Relaxed point defects in CdBeS2 (I-42d)

Each is one defect in a periodic cell, named by the atoms that it adds and removes. Nearby atoms may have rearranged, and its site needn't be the most stable one. Unless it was free, the lattice is the bulk crystal's, which may come from another functional.

One S vacancy (Be12Cd12S23, charge +2), relaxed in r2SCAN+rVV10:
47
Lattice="2.728 -8.184 -5.0622 2.728 8.184 -5.0622 8.184 -2.728 5.0622" pbc="T T T"
Cd 5.463 -2.749 -7.66
Be 8.424 -0.356 -7.255
Cd 5.188 2.964 -7.31
S 4.067 -4.445 -6.318
S 6.808 -1.071 -6.312
S 4.126 0.979 -6.35
Be 5.707 -5.115 -5.385
Cd 2.743 -2.671 -5.079
Cd 8.204 -2.783 -4.978
Be 5.482 0.006 -5.036
Be 10.911 0.004 -5.036
Cd 8.181 2.723 -5.021
Be 5.451 5.454 -5.037
S 6.428 -4.166 -3.757
S 11.876 -4.138 -3.758
S 4.453 -1.353 -3.807
S 9.91 -1.355 -3.793
S 6.488 1.356 -3.795
S 4.448 4.067 -3.828
Be 5.446 -2.701 -2.553
Cd 2.733 0.016 -2.574
Be 5.489 2.727 -2.559
Cd 8.237 -5.481 -2.547
Be 10.887 -2.721 -2.535
Cd 8.197 0.006 -2.519
S 9.553 -9.168 -1.256
S 6.826 -7.158 -1.254
S 9.53 -3.731 -1.28
S 1.399 -1.701 -1.278
S 6.812 -1.718 -1.289
S 4.109 1.712 -1.292
S 9.57 1.723 -1.27
S 6.829 3.757 -1.281
S 4.124 -3.721 -1.242
Cd 10.631 5.234 -0.261
Be 8.163 -2.732 -0.023
Cd 5.499 0.01 -0.019
Cd 10.877 -0.036 0.004
Be 8.172 2.699 -0.023
S 9.186 -6.758 1.214
S 3.697 -1.28 1.233
S 7.153 -4.069 1.267
S 9.183 -1.385 1.255
S 7.186 1.343 1.253
Be 8.167 -5.437 2.507
Cd 5.42 -2.693 2.48
Be 8.198 -0.025 2.496

One S vacancy (Be12Cd12S23, charge -2), relaxed in r2SCAN+rVV10:
47
Lattice="2.728 -8.184 -5.0622 2.728 8.184 -5.0622 8.184 -2.728 5.0622" pbc="T T T"
Cd 6.224 0.064 -9.347
Cd 5.454 -2.549 -7.818
Be 8.018 -0.282 -7.578
S 4.088 -4.241 -6.53
S 4.227 1.024 -6.475
S 6.814 -1.177 -6.143
Cd 2.818 2.648 -5.211
Be 5.247 -5.177 -5.078
Be 5.386 -0.021 -5.078
Cd 8.108 2.7 -5.077
Be 5.45 5.39 -5.122
Cd 8.281 -2.811 -4.931
S 11.852 -3.994 -3.95
S 6.437 -4.056 -3.762
S 4.361 -1.338 -3.761
S 9.913 -1.305 -3.774
S 6.388 1.344 -3.755
S 4.409 4.061 -3.824
Cd 3.43 -5.483 -3.367
Be 10.965 -2.716 -2.556
Cd 8.123 -5.48 -2.489
Be 5.397 -2.713 -2.486
Cd 2.612 0.015 -2.488
Cd 8.15 0.003 -2.528
Be 5.352 2.719 -2.499
Be 10.919 2.71 -2.537
S 6.691 -7.241 -1.346
S 4.047 -3.808 -1.32
S 9.519 -3.712 -1.291
S 9.533 1.696 -1.255
S 6.791 3.708 -1.302
S 1.328 -1.714 -1.225
S 6.759 -1.68 -1.233
S 3.914 1.765 -1.164
S 9.674 -9.208 -1.148
Be 8.214 -8.163 -0.041
Cd 10.851 -5.463 0.014
Be 8.155 -2.722 -0.002
Cd 5.323 0.013 0.035
Be 8.149 2.73 0.001
S 7.15 -4.118 1.244
S 9.183 -1.321 1.213
S 7.092 1.356 1.25
S 9.175 -6.846 1.283
S 3.754 -1.496 1.32
Be 8.137 0.016 2.537
Cd 5.585 -2.706 2.67

One S vacancy (Be12Cd12S23, charge +1, atomic moments summing to 0.4 μB), relaxed in r2SCAN+rVV10:
47
Lattice="2.728 -8.184 -5.0622 2.728 8.184 -5.0622 8.184 -2.728 5.0622" pbc="T T T"
Cd 5.428 -2.722 -7.699
Be 8.403 -0.363 -7.302
S 4.116 0.99 -6.352
S 4.056 -4.414 -6.337
S 6.799 -1.077 -6.311
Be 5.662 -5.134 -5.371
Cd 8.127 2.766 -5.062
Be 5.406 5.428 -5.103
Cd 8.207 -2.773 -4.984
Be 5.445 0.002 -5.044
Cd 2.816 -7.961 -4.826
S 6.418 -4.153 -3.772
S 11.916 -4.056 -3.828
S 4.419 -1.352 -3.794
S 9.906 -1.346 -3.788
S 6.472 1.348 -3.794
S 4.439 4.073 -3.815
Cd 2.802 -5.647 -2.753
Be 5.467 2.721 -2.558
Cd 8.21 -5.489 -2.542
Be 5.387 -2.735 -2.535
Be 10.904 -2.74 -2.532
Cd 2.665 -0.014 -2.549
Cd 8.181 -0.004 -2.507
Be 10.903 2.771 -2.49
S 3.999 -3.812 -1.364
S 6.793 -7.165 -1.257
S 9.517 -3.737 -1.288
S 6.775 -1.734 -1.285
S 4.078 1.701 -1.289
S 9.549 1.723 -1.265
S 6.811 3.75 -1.279
S 9.56 -9.166 -1.243
S 1.299 -1.606 -1.158
Cd 10.927 -0.017 -0.05
Be 8.195 -8.144 0.029
Cd 10.873 -5.418 0.022
Be 8.153 -2.73 -0.022
Cd 5.48 0.007 0.002
Be 8.193 2.742 -0.027
S 7.159 -4.102 1.245
S 3.73 -1.362 1.242
S 9.186 -1.358 1.228
S 7.186 1.368 1.246
S 9.209 -6.801 1.308
Be 8.177 -0.018 2.498
Cd 5.504 -2.727 2.555

One Cd vacancy (Be12Cd11S24, charge -2), relaxed in r2SCAN+rVV10:
47
Lattice="2.728 -8.184 -5.0622 2.728 8.184 -5.0622 8.184 -2.728 5.0622" pbc="T T T"
Cd 5.416 -2.604 -7.761
S 4.151 -4.387 -6.369
S 6.81 -0.994 -6.358
S 4.085 1.01 -6.352
Be 5.446 -5.49 -5.053
Cd 2.748 -2.743 -5.052
Cd 8.188 -2.711 -5.117
Be 5.435 -0.009 -5.078
Cd 2.732 2.707 -5.057
S 4.448 -6.92 -3.953
S 11.927 -4.001 -3.919
S 6.481 -4.073 -3.817
S 4.408 -1.325 -3.756
S 9.882 -1.347 -3.815
S 6.476 1.358 -3.812
S 4.441 4.074 -3.795
Cd 2.776 -5.599 -2.715
Be 5.443 -8.153 -2.623
Be 10.931 -2.772 -2.602
Cd 8.185 -5.454 -2.535
Be 5.437 -2.737 -2.541
Cd 8.186 -0.001 -2.525
Be 5.457 2.72 -2.54
Be 10.971 2.74 -2.454
Cd 2.593 -0.041 -2.361
S 6.815 -7.172 -1.282
S 4.065 -3.797 -1.326
S 9.555 -3.741 -1.262
S 6.814 -1.726 -1.26
S 4.109 1.7 -1.277
S 6.828 3.736 -1.286
S 9.535 1.697 -1.25
S 9.658 -9.198 -1.133
S 1.286 -1.711 -1.127
Be 2.705 -2.747 -0.053
Be 8.236 -8.185 -0.048
Cd 5.466 -5.439 -0.015
Be 8.189 -2.743 0.019
Cd 5.428 -0.024 0.038
Be 8.19 2.765 0.046
S 9.202 -6.818 1.284
S 7.182 -4.107 1.286
S 3.782 -1.448 1.303
S 9.192 -1.364 1.283
S 7.166 1.351 1.27
Be 8.153 -0.01 2.605
Cd 5.596 -2.678 2.691

One Cd vacancy (Be12Cd11S24, charge -1, atomic moments summing to 0.7 μB), relaxed in r2SCAN+rVV10:
47
Lattice="2.728 -8.184 -5.0622 2.728 8.184 -5.0622 8.184 -2.728 5.0622" pbc="T T T"
Cd 5.458 -2.627 -7.733
S 4.154 -4.383 -6.363
S 6.813 -0.994 -6.352
S 4.089 1.008 -6.353
Be 5.459 -5.48 -5.064
Cd 8.179 -2.719 -5.11
Be 5.435 -0.008 -5.073
Cd 2.736 2.702 -5.058
Be 5.43 5.435 -5.091
Cd 2.747 -2.731 -5.05
S 4.43 -6.886 -3.945
S 11.914 -4.047 -3.895
S 6.474 -4.077 -3.809
S 9.884 -1.352 -3.825
S 4.409 -1.327 -3.753
S 6.477 1.355 -3.814
S 4.447 4.067 -3.796
Cd 2.765 -5.563 -2.66
Be 5.435 -8.176 -2.616
Be 10.931 -2.743 -2.596
Cd 8.181 -5.441 -2.531
Be 5.434 -2.733 -2.534
Cd 8.179 -0.009 -2.532
Be 5.457 2.708 -2.543
Be 10.958 2.746 -2.461
Cd 2.615 -0.04 -2.377
S 6.816 -7.176 -1.301
S 4.065 -3.782 -1.308
S 9.563 -3.737 -1.275
S 6.814 -1.725 -1.256
S 4.112 1.699 -1.271
S 9.54 1.688 -1.26
S 6.822 3.729 -1.283
S 9.608 -9.188 -1.179
S 1.281 -1.702 -1.122
Be 8.213 -8.171 -0.025
Cd 5.462 -5.444 -0.01
Be 8.193 -2.735 0.011
Cd 5.443 -0.015 0.029
Be 8.196 2.741 0.003
S 9.204 -6.813 1.284
S 7.188 -4.108 1.274
S 3.779 -1.431 1.295
S 9.2 -1.37 1.285
S 7.179 1.352 1.296
Cd 5.559 -2.719 2.636
Be 8.208 -0.009 2.597

One interstitial S atom (Be12Cd12S25, charge -2), loosely relaxed in r2SCAN+rVV10:
49
Lattice="2.728 -8.184 -5.0622 2.728 8.184 -5.0622 8.184 -2.728 5.0622" pbc="T T T"
Cd 5.84 -2.411 -7.72
S 4.159 1.098 -6.418
S 6.983 -0.955 -6.184
S 3.562 -4.831 -5.432
Cd 8.062 2.704 -5.195
Cd 8.287 -2.823 -5.055
Be 10.881 -0.005 -5.053
Be 5.455 0.079 -5.105
Cd 2.776 2.728 -5.096
Be 5.42 -5.515 -4.958
S 4.691 4.184 -4.008
S 4.427 -1.284 -3.878
S 6.475 -4.077 -3.831
S 11.955 -3.942 -3.808
S 9.847 -1.311 -3.763
S 6.437 1.393 -3.802
S 4.594 -7.037 -3.701
S 1.725 3.869 -3.061
Cd 2.763 -5.395 -2.874
Cd 8.157 -5.431 -2.553
Be 5.456 -2.679 -2.649
Be 10.93 -2.653 -2.552
Cd 2.651 0.077 -2.646
Be 10.8 2.761 -2.556
Be 5.452 2.874 -2.601
Be 5.614 -8.297 -2.509
Cd 8.146 0.061 -2.506
Cd 8.083 5.325 -2.523
S 4.103 -3.72 -1.474
S 3.962 1.835 -1.394
S 9.389 -9.301 -1.302
S 6.849 -7.165 -1.274
S 9.504 -3.684 -1.34
S 1.355 -1.677 -1.349
S 6.752 -1.683 -1.335
S 9.512 1.746 -1.274
S 6.767 3.666 -1.261
Be 2.85 -2.666 -0.167
Cd 5.382 0.139 -0.163
Be 8.044 -2.798 -0.058
Cd 0.04 0.082 -0.067
Cd 10.837 -5.327 -0.049
Be 8.788 2.253 0.661
S 9.032 -6.725 1.249
S 7.028 -4.155 1.169
S 9.012 -1.525 1.172
S 3.858 -1.37 1.162
S 7.024 1.296 1.309
Be 8.206 0.018 2.621

One interstitial S atom (Be12Cd12S25, charge -1, atomic moments summing to 0.7 μB), loosely relaxed in r2SCAN+rVV10:
49
Lattice="2.728 -8.184 -5.0622 2.728 8.184 -5.0622 8.184 -2.728 5.0622" pbc="T T T"
Cd 5.914 -2.276 -7.881
S 4.128 1.033 -6.364
S 6.978 -0.92 -6.202
S 3.627 -4.751 -5.745
Cd 8.275 -2.803 -5.092
Be 5.461 0.046 -5.074
Be 10.875 -0.019 -5.069
Cd 2.773 2.686 -5.07
Cd 8.087 2.701 -5.122
Be 5.41 -5.492 -5.003
S 4.677 4.155 -4.027
S 6.458 -4.07 -3.864
S 4.429 -1.313 -3.851
S 11.939 -3.928 -3.841
S 9.844 -1.313 -3.764
S 6.437 1.375 -3.777
S 4.488 -6.922 -3.734
S 1.8 3.927 -2.957
Cd 2.725 -5.433 -2.652
Cd 8.15 -5.418 -2.582
Be 5.467 -2.699 -2.635
Cd 2.667 0.07 -2.63
Be 5.448 2.859 -2.589
Cd 8.042 5.321 -2.567
Be 5.564 -8.195 -2.512
Be 10.909 -2.671 -2.548
Cd 8.157 0.054 -2.478
Be 10.851 2.721 -2.52
S 4.133 -3.725 -1.421
S 3.971 1.822 -1.381
S 9.363 -9.31 -1.338
S 6.854 -7.126 -1.273
S 9.505 -3.711 -1.333
S 1.371 -1.681 -1.342
S 6.766 -1.709 -1.32
S 6.77 3.663 -1.269
S 9.549 1.714 -1.211
Be 2.853 -2.66 -0.156
Cd 5.387 0.106 -0.181
Be 8.062 -2.813 -0.051
Cd 10.812 -5.327 0.027
Be 8.785 2.268 0.702
S 7.078 -4.171 1.218
S 9.038 -1.502 1.164
S 3.799 -1.314 1.173
S 9.113 -6.805 1.275
S 7.034 1.294 1.287
Be 8.078 -0.079 2.508
Cd 8.202 -2.642 4.936

One interstitial Cd atom (Be12Cd13S24, charge +2), loosely relaxed in r2SCAN+rVV10:
49
Lattice="2.728 -8.184 -5.0622 2.728 8.184 -5.0622 8.184 -2.728 5.0622" pbc="T T T"
Cd 5.479 -2.704 -7.515
Be 8.192 0.01 -7.539
S 4.119 -4.43 -6.293
S 4.09 1.048 -6.341
S 6.856 -0.991 -6.243
Cd 8.215 -2.865 -5.156
Be 5.403 0.024 -5.102
Cd 2.774 -8.18 -5.025
Be 5.455 -5.449 -5.032
Cd 2.978 2.756 -4.932
S 9.969 -1.45 -3.873
S 6.393 1.456 -3.855
S 4.492 -6.826 -3.768
S 6.465 -4.062 -3.799
S 4.434 -1.338 -3.827
S 11.984 -4.032 -3.687
S 4.535 4.177 -3.667
Cd 7.968 -0.275 -3.355
Cd 2.773 -5.451 -2.551
Be 5.367 -2.739 -2.608
Be 10.911 -2.718 -2.47
Cd 2.808 -0.014 -2.46
Be 5.506 2.759 -2.45
Cd 8.099 -5.379 -2.438
S 4.086 -3.715 -1.271
S 6.94 3.693 -1.25
S 9.597 -9.195 -1.231
S 6.835 -7.172 -1.218
S 9.546 -3.724 -1.238
S 6.74 -1.766 -1.214
S 1.41 -1.682 -1.246
S 4.108 1.759 -1.243
S 9.73 1.846 -1.113
Cd 8.208 0.079 -0.603
Be 8.238 -8.176 -0.005
Cd 10.902 -5.464 0.003
Cd 5.47 -5.394 -0.024
Be 2.759 -2.707 0.024
Be 8.189 -2.811 0.05
Cd 5.269 0.057 0.139
Be 8.282 2.857 0.117
S 9.221 -6.834 1.284
S 7.186 -4.113 1.304
S 9.239 -1.363 1.313
S 3.737 -1.398 1.369
S 7.173 1.421 1.36
Be 8.291 -5.425 2.496
Cd 5.516 -2.714 2.579
Be 8.215 0.01 2.622

S in place of one Cd atom (Be12Cd11S25, charge +4), loosely relaxed in r2SCAN+rVV10:
48
Lattice="2.728 -8.184 -5.0622 2.728 8.184 -5.0622 8.184 -2.728 5.0622" pbc="T T T"
Be 8.191 -0.376 -7.645
Cd 5.367 2.655 -7.581
Cd 5.556 -2.805 -7.495
S 4.003 -4.427 -6.312
S 6.887 -1.078 -6.228
S 4.122 1.003 -6.245
Be 5.572 -5.243 -5.311
S 2.823 7.984 -5.092
Cd 8.18 -2.83 -4.95
Cd 2.751 -2.652 -5.035
Be 5.482 -0.019 -5.021
Be 5.448 5.36 -5.001
Cd 7.968 2.989 -4.854
Be 10.877 0.073 -4.73
S 4.125 -7.277 -3.954
S 12.248 -4.015 -3.926
S 6.517 1.328 -3.779
S 4.439 4.03 -3.788
S 6.333 -4.195 -3.73
S 9.906 -1.401 -3.738
S 4.423 -1.321 -3.743
Cd 8.253 -5.324 -2.6
Cd 2.732 0.116 -2.573
Be 5.398 -2.706 -2.52
Cd 8.162 -0.06 -2.482
Be 5.494 2.706 -2.534
Be 10.807 2.718 -2.537
Be 10.949 -2.599 -2.436
S 9.002 -8.722 -1.514
S 7.258 -7.495 -1.52
S 3.953 -3.742 -1.367
S 9.608 -3.709 -1.283
S 6.787 -1.758 -1.257
S 4.12 1.732 -1.252
S 9.578 1.662 -1.298
S 6.843 3.782 -1.286
S 1.275 -1.62 -1.105
Be 8.263 2.752 -0.185
Be 8.188 -2.699 -0.033
Cd 5.545 0.048 -0.027
Cd 10.859 -0.044 0.063
S 3.8 -1.451 1.141
S 7.196 -4.093 1.233
S 7.258 1.559 1.175
S 9.243 -6.722 1.341
S 9.082 -1.354 1.337
Be 8.159 0.191 2.401
Cd 5.478 -2.757 2.503

S in place of one Cd atom (Be12Cd11S25, charge +2), loosely relaxed in r2SCAN+rVV10:
48
Lattice="2.728 -8.184 -5.0622 2.728 8.184 -5.0622 8.184 -2.728 5.0622" pbc="T T T"
Cd 5.491 -2.754 -7.578
Cd 5.329 2.739 -7.602
Be 8.201 -0.196 -7.52
S 4.068 -4.425 -6.331
S 6.808 -1.075 -6.266
S 4.101 1.002 -6.323
Be 5.539 -5.315 -5.25
Cd 8.177 -2.793 -4.984
Be 5.457 -0.001 -5.043
Cd 8.137 2.762 -5.043
Be 5.544 5.411 -4.94
S 4.221 -7.137 -3.968
S 6.374 -4.17 -3.761
S 11.995 -4.087 -3.815
S 4.413 -1.363 -3.792
S 9.897 -1.342 -3.818
S 6.467 1.357 -3.787
S 4.441 4.068 -3.793
Be 10.928 -2.667 -2.56
Cd 2.778 0.099 -2.611
Be 10.794 2.732 -2.586
Cd 8.175 -5.47 -2.531
Be 5.408 -2.725 -2.528
Cd 8.17 -0.019 -2.538
Be 5.485 2.723 -2.536
Cd 8.26 5.471 -2.421
S 9.498 -9.054 -1.269
S 6.726 -7.14 -1.314
S 4.008 -3.75 -1.309
S 9.552 -3.727 -1.335
S 6.797 -1.727 -1.279
S 9.562 1.711 -1.284
S 6.823 3.754 -1.267
S 4.128 1.706 -1.236
S 1.401 -1.609 -1.107
S 0.244 -0.113 -0.06
Be 8.212 2.743 -0.082
Be 8.115 -8.118 -0.011
Cd 10.893 -5.409 -0.03
Be 8.187 -2.72 -0.041
Cd 5.528 0.007 0.04
Cd 10.899 -0.013 -0.005
S 7.158 -4.059 1.25
S 9.167 -6.739 1.254
S 3.818 -1.396 1.307
S 9.174 -1.361 1.261
S 7.233 1.445 1.274
Be 8.183 0.026 2.515

S in place of one Cd atom (Be12Cd11S25, charge +3, atomic moments summing to 0.7 μB), relaxed in r2SCAN+rVV10:
48
Lattice="2.728 -8.184 -5.0622 2.728 8.184 -5.0622 8.184 -2.728 5.0622" pbc="T T T"
Cd 5.461 -2.75 -7.571
Be 8.284 -0.279 -7.642
Cd 5.44 2.618 -7.589
S 4.018 -4.474 -6.334
S 6.878 -1.036 -6.326
S 4.1 0.989 -6.305
Be 5.456 -5.466 -5.212
Cd 2.743 -2.721 -5.066
Be 5.489 -0.017 -5.091
Cd 8.12 -2.783 -5.006
Be 5.457 5.398 -5.011
Cd 7.968 3.015 -4.824
Be 10.873 0.048 -4.662
S 4.464 -7.04 -3.939
S 6.348 -4.214 -3.773
S 11.897 -4.131 -3.759
S 4.459 -1.366 -3.824
S 6.497 1.339 -3.806
S 4.413 4.07 -3.809
S 9.836 -1.396 -3.705
Cd 2.778 0.104 -2.697
Cd 8.256 -5.324 -2.618
Be 5.418 -2.738 -2.557
Be 5.453 2.724 -2.559
Be 10.92 -2.718 -2.493
Cd 8.154 0.005 -2.45
Be 10.806 2.746 -2.508
Cd 8.221 5.408 -2.446
S 7.29 -7.499 -1.475
S 9.023 -8.744 -1.43
S 3.974 -3.736 -1.363
S 6.793 -1.769 -1.296
S 4.108 1.708 -1.306
S 9.56 1.736 -1.251
S 6.785 3.76 -1.272
S 9.568 -3.737 -1.232
S 1.402 -1.503 -1.115
Cd 5.479 -0.007 -0.083
Be 8.192 2.774 -0.081
Be 8.172 -2.697 -0.034
S 0.39 -0.05 0.001
Cd 10.877 -0.031 0.001
S 3.839 -1.481 1.196
S 7.17 1.45 1.162
S 7.19 -4.07 1.271
S 9.097 -1.342 1.289
S 9.242 -6.734 1.405
Be 8.152 0.157 2.415

S in place of one Cd atom (Be12Cd11S25, charge +1, atomic moments summing to 0.7 μB), loosely relaxed in r2SCAN+rVV10:
48
Lattice="2.728 -8.184 -5.0622 2.728 8.184 -5.0622 8.184 -2.728 5.0622" pbc="T T T"
Cd 5.423 -2.691 -7.655
Cd 5.377 2.682 -7.648
Be 8.224 -0.128 -7.549
S 4.09 -4.431 -6.359
S 6.806 -1.043 -6.334
S 4.081 0.996 -6.347
Be 5.481 -5.426 -5.197
Be 5.462 -0.003 -5.082
Cd 8.145 -2.761 -5.032
Be 10.841 0.065 -5.046
Cd 8.15 2.772 -5.028
Be 5.551 5.398 -4.951
S 4.444 -6.995 -3.966
S 6.396 -4.168 -3.792
S 11.844 -4.106 -3.8
S 4.441 -1.384 -3.834
S 9.852 -1.334 -3.802
S 6.457 1.362 -3.803
S 4.422 4.082 -3.798
Cd 2.801 0.096 -2.677
Be 10.877 -2.712 -2.566
Cd 8.183 -5.459 -2.54
Be 5.425 -2.747 -2.549
Cd 8.156 0.012 -2.514
Be 5.461 2.731 -2.547
Be 10.806 2.751 -2.546
Cd 8.275 5.48 -2.329
S 6.747 -7.123 -1.283
S 4.025 -3.773 -1.321
S 9.521 -3.73 -1.281
S 6.79 -1.737 -1.287
S 4.126 1.7 -1.276
S 6.793 3.744 -1.265
S 9.509 -9.064 -1.186
S 9.546 1.74 -1.248
S 1.512 -1.599 -1.14
S 0.477 -0.069 -0.065
Cd 10.898 -5.448 -0.048
Be 8.163 -2.722 -0.014
Cd 5.468 -0.028 0.013
Cd 10.893 -0.011 -0.017
Be 8.146 2.736 -0.013
S 9.171 -6.738 1.297
S 7.143 -4.047 1.294
S 3.829 -1.428 1.336
S 9.159 -1.354 1.264
S 7.16 1.366 1.264
Be 8.146 0.013 2.554

S in place of one Be atom (Be11Cd12S25, charge +4), loosely relaxed in r2SCAN+rVV10:
48
Lattice="2.728 -8.184 -5.0622 2.728 8.184 -5.0622 8.184 -2.728 5.0622" pbc="T T T"
Cd 5.417 -2.816 -7.802
S 7.523 -1.407 -7.133
S 4.736 0.386 -6.534
S 4.098 -4.335 -6.325
Be 5.444 -5.303 -5.054
Be 5.331 5.359 -5.088
Cd 8.316 -2.767 -5.037
S 4.615 0.568 -4.522
S 11.897 -4.092 -3.867
S 4.419 3.874 -3.946
S 4.435 -6.683 -3.847
S 6.481 -3.932 -3.811
S 9.966 -1.37 -3.769
S 6.439 1.281 -3.722
S 4.266 -1.296 -3.636
Be 5.588 -7.784 -2.613
Be 10.874 -2.837 -2.572
Cd 2.722 -5.406 -2.495
Cd 8.189 -5.299 -2.51
Cd 8.22 -0.214 -2.464
Be 5.384 2.722 -2.477
Be 10.862 2.708 -2.525
Be 5.558 -2.724 -2.418
Cd 8.291 5.422 -2.439
Cd 2.476 0.035 -2.214
S 9.391 1.714 -1.378
S 4.067 -3.655 -1.281
S 6.805 3.698 -1.326
S 9.524 -9.135 -1.246
S 6.861 -7.042 -1.228
S 9.57 -3.627 -1.192
S 4.024 1.744 -1.211
S 1.215 -1.784 -1.145
S 6.737 -1.677 -1.097
Cd 10.771 -5.492 -0.056
Cd 5.464 -5.342 -0.058
Cd 10.873 -10.831 0.026
Be 8.196 -8.153 0.024
Cd 5.551 0.215 -0.011
Be 8.112 2.718 -0.038
Be 8.163 -2.705 0.085
Cd 10.58 0.162 0.112
S 9.182 -6.841 1.344
S 7.172 -4.107 1.278
S 9.142 -1.362 1.36
S 7.171 1.455 1.354
S 3.529 -1.561 1.478
Be 8.155 0.058 2.589

S in place of one Be atom (Be11Cd12S25, charge -2), loosely relaxed in r2SCAN+rVV10:
48
Lattice="2.728 -8.184 -5.0622 2.728 8.184 -5.0622 8.184 -2.728 5.0622" pbc="T T T"
Cd 5.425 -0.001 -10.061
Cd 5.301 -2.724 -7.529
Cd 5.372 2.673 -7.503
S 7.567 -1.415 -7.122
S 3.973 -4.447 -6.264
S 3.999 1.024 -6.326
S 6.124 -1.209 -5.545
Be 10.874 0.029 -5.063
Be 5.417 5.466 -5.064
Be 5.391 -5.405 -5.028
Cd 2.76 -2.668 -4.898
Cd 8.114 2.663 -4.92
Cd 8.059 -2.764 -4.849
S 4.41 -6.774 -3.819
S 11.859 -4.031 -3.763
S 9.829 -1.313 -3.813
S 4.362 4.122 -3.807
S 6.373 1.455 -3.674
S 6.377 -4.195 -3.631
S 4.344 -1.399 -3.504
Be 5.727 -8.018 -2.789
Cd 8.1 0.074 -2.607
Cd 8.054 5.529 -2.568
Cd 8.24 -5.405 -2.453
Be 10.861 -2.601 -2.503
Be 10.856 2.74 -2.5
Be 5.467 2.857 -2.51
Be 5.353 -2.791 -2.4
Cd 2.701 0.077 -2.423
S 6.839 -7.09 -1.26
S 6.894 -1.774 -1.298
S 9.489 -9.209 -1.25
S 4.036 -3.838 -1.168
S 9.578 -3.721 -1.195
S 1.303 -1.699 -1.236
S 9.499 1.738 -1.234
S 4.051 1.868 -1.249
S 6.794 3.84 -1.178
Cd 5.638 0.155 -0.311
Be 8.185 -2.729 0.047
Cd 10.904 -0.017 -0.044
Be 8.17 2.785 0.009
S 3.952 -1.222 0.919
S 9.152 -6.804 1.293
S 7.126 -4.063 1.31
S 9.167 -1.336 1.311
S 7.161 1.401 1.273
Be 8.125 -0.002 2.561

S in place of one Be atom (Be11Cd12S25, charge -4), loosely relaxed in r2SCAN+rVV10:
48
Lattice="2.728 -8.184 -5.0622 2.728 8.184 -5.0622 8.184 -2.728 5.0622" pbc="T T T"
S 4.762 0.537 -8.061
Cd 5.398 -2.392 -7.475
Cd 5.407 2.605 -7.074
S 4.097 -4.446 -6.322
S 7.002 -0.915 -6.292
S 3.61 1.166 -5.535
Be 5.589 -5.439 -5.085
Cd 8.208 -2.608 -5.014
Be 5.434 5.467 -5.019
Cd 2.729 -2.839 -4.904
Cd 8.219 2.597 -4.895
Be 10.939 -0.013 -4.844
S 4.868 -6.755 -3.777
S 6.604 -4.106 -3.773
S 4.566 -1.624 -3.769
S 11.557 -4.497 -3.687
S 6.415 1.431 -3.72
S 4.378 4.258 -3.694
S 9.871 -1.341 -3.625
Cd 3.02 0.181 -3.112
Cd 8.039 -0.019 -2.556
Be 5.49 2.828 -2.558
Be 5.611 -8.217 -2.511
Be 5.443 -2.884 -2.484
Cd 8.273 -5.454 -2.447
Be 10.934 2.753 -2.436
Cd 8.213 5.43 -2.378
Be 11.085 -2.506 -2.28
S 4.1 1.763 -1.408
S 1.492 -1.655 -1.333
S 9.4 1.768 -1.318
S 6.801 -1.811 -1.23
S 6.745 3.78 -1.19
S 9.502 -9.174 -1.144
S 6.937 -7.179 -1.137
S 4.14 -3.833 -1.106
S 9.536 -3.777 -1.075
Cd 5.278 -0.07 -0.18
Cd 0.347 0.142 -0.091
Be 7.985 2.575 0.014
Be 8.138 -2.759 0.103
Cd 10.56 0.364 0.309
S 6.946 1.173 1.215
S 3.837 -1.448 1.29
S 7.148 -4.107 1.37
S 8.986 -1.379 1.44
S 9.212 -6.849 1.488
Be 8.041 0.008 2.621

S in place of one Be atom (Be11Cd12S25, charge +3, atomic moments summing to 0.7 μB), loosely relaxed in r2SCAN+rVV10:
48
Lattice="2.728 -8.184 -5.0622 2.728 8.184 -5.0622 8.184 -2.728 5.0622" pbc="T T T"
Cd 5.397 -2.828 -7.681
S 7.092 -1.267 -6.632
S 4.078 -4.433 -6.308
S 4.141 1.003 -6.231
Cd 8.305 -2.841 -5.058
Cd 13.614 -2.719 -5.058
Be 5.439 -5.41 -5.033
S 5.393 0.016 -4.918
S 4.464 4.064 -3.856
S 4.451 -6.816 -3.811
S 11.923 -4.136 -3.84
S 6.476 -4.03 -3.81
S 9.965 -1.409 -3.784
S 4.285 -1.262 -3.658
S 6.466 1.377 -3.705
Be 5.57 -8.113 -2.624
Cd 2.826 -5.381 -2.608
Be 10.787 -2.931 -2.647
Cd 8.155 -5.459 -2.548
Be 5.561 -2.748 -2.477
Cd 8.302 -0.106 -2.46
Be 5.326 2.802 -2.459
Cd 2.511 0.162 -2.311
S 6.87 3.672 -1.365
S 9.551 -9.192 -1.269
S 4.102 -3.682 -1.296
S 9.531 -3.747 -1.251
S 9.532 1.708 -1.305
S 6.827 -7.177 -1.241
S 1.334 -1.736 -1.243
S 6.824 -1.687 -1.245
S 4.073 1.747 -1.208
Cd 10.794 -5.537 -0.076
Cd 5.545 -5.37 -0.109
Be 8.218 -8.206 -0.011
Be 2.726 -2.701 -0.015
Be 8.171 -2.727 0.012
Cd 5.48 0.035 0.014
Be 8.165 2.677 -0.032
Cd 10.813 0.086 0.096
S 3.77 -1.373 1.235
S 9.185 -6.867 1.317
S 7.186 -4.093 1.266
S 9.151 -1.335 1.255
S 7.159 1.389 1.278
Be 8.181 -5.457 2.523
Cd 5.488 -2.711 2.515
Be 8.147 0.022 2.536
